Relaxed surfaces of SnRhF7 (C2221)

Miller indices refer to the conventional cell with roughly a = 19.8 Å, b = 4.9 Å, c = 4.6 Å. A slab's termination, or an adsorbate's site, needn't be the most stable one. Unless it was free, the lattice is the bulk crystal's, which may come from another functional.

A (110) slab (28 F, 4 Rh and 4 Sn atoms), relaxed in r2SCAN:
36
Lattice="4.6763 0 0 0 10.3736 0 0 0 23.1417" pbc="T T F"
F 1.233 4.204 7.215
F 3.577 0.123 7.41
F 1.134 1.626 7.804
F 3.393 7.461 8.031
Rh 2.305 3.15 8.326
F 1.144 9.088 8.448
F 3.503 4.684 8.686
Sn 4.673 0.352 8.934
F 1.145 6.183 9.11
F 3.552 1.947 9.436
Sn 2.324 7.801 9.539
F 1.207 3.448 9.89
F 3.508 9.41 9.97
Rh 0.009 5.006 10.242
F 1.164 0.643 10.389
F 3.505 6.547 10.667
F 1.226 8.153 11.029
F 3.531 3.828 11.352
F 1.193 5.45 11.79
F 3.564 1.125 12.113
F 1.166 2.73 12.475
F 3.503 8.634 12.753
Rh 2.347 4.272 12.9
F 1.17 10.241 13.171
F 3.545 5.83 13.252
Sn 4.662 1.477 13.603
F 1.214 7.331 13.706
F 3.483 3.095 14.032
Sn 2.335 8.925 14.208
F 1.165 4.594 14.456
F 3.482 0.19 14.693
Rh 4.643 6.128 14.815
F 1.055 1.817 15.111
F 3.472 7.652 15.337
F 1.239 9.154 15.731
F 3.572 5.074 15.926

A (110) slab with CO added as an adsorbate (1 C, 56 F, 1 O, 8 Rh and 8 Sn atoms), relaxed in r2SCAN with the first 42 atoms held:
74
Lattice="9.3525 0 0 0 10.3736 0 0 0 23.1417" pbc="T T F"
F 1.233 4.204 5.965
F 5.91 4.204 5.965
F 3.577 0.123 6.16
F 8.253 0.123 6.16
F 1.134 1.626 6.554
F 5.81 1.626 6.554
F 3.393 7.461 6.781
F 8.069 7.461 6.781
Rh 2.305 3.15 7.076
Rh 6.981 3.15 7.076
F 1.144 9.088 7.198
F 5.82 9.088 7.198
F 3.503 4.684 7.436
F 8.179 4.684 7.436
Sn 4.673 0.352 7.684
Sn 9.349 0.352 7.684
F 1.145 6.183 7.86
F 5.821 6.183 7.86
F 3.552 1.947 8.186
F 8.228 1.947 8.186
Sn 2.324 7.801 8.289
Sn 7 7.801 8.289
F 1.207 3.448 8.64
F 5.883 3.448 8.64
F 3.508 9.41 8.72
F 8.185 9.41 8.72
Rh 0.009 5.006 8.992
Rh 4.685 5.006 8.992
F 1.164 0.643 9.139
F 5.841 0.643 9.139
F 3.505 6.547 9.417
F 8.181 6.547 9.417
F 1.226 8.153 9.779
F 5.903 8.153 9.779
F 3.531 3.828 10.102
F 8.207 3.828 10.102
F 1.193 5.45 10.54
F 5.869 5.45 10.54
F 3.564 1.125 10.863
F 8.241 1.125 10.863
F 1.166 2.73 11.225
F 5.843 2.73 11.225
F 3.525 8.637 11.496
F 8.18 8.632 11.481
Rh 2.351 4.28 11.647
Rh 7.022 4.272 11.648
F 1.177 10.238 11.925
F 5.845 10.248 11.917
F 3.543 5.8 12.036
F 8.211 5.836 11.997
Sn -0.001 1.487 12.342
Sn 4.656 1.488 12.354
F 1.225 7.327 12.445
F 5.897 7.332 12.491
F 3.478 3.089 12.786
F 8.158 3.093 12.781
Sn 2.349 8.917 12.942
Sn 7.023 8.947 12.937
F 1.149 4.594 13.193
F 5.822 4.563 13.206
F 3.492 0.182 13.443
F 8.175 0.194 13.436
Rh 9.324 6.137 13.548
Rh 4.717 6.147 13.683
F 1.054 1.812 13.865
F 5.732 1.808 13.863
F 3.498 7.67 14.107
F 8.164 7.676 14.071
F 1.263 9.129 14.477
F 5.957 9.183 14.488
F 3.517 5.061 14.649
F 8.219 5.1 14.654
C 5.672 6.448 15.234
O 6.15 6.591 16.244
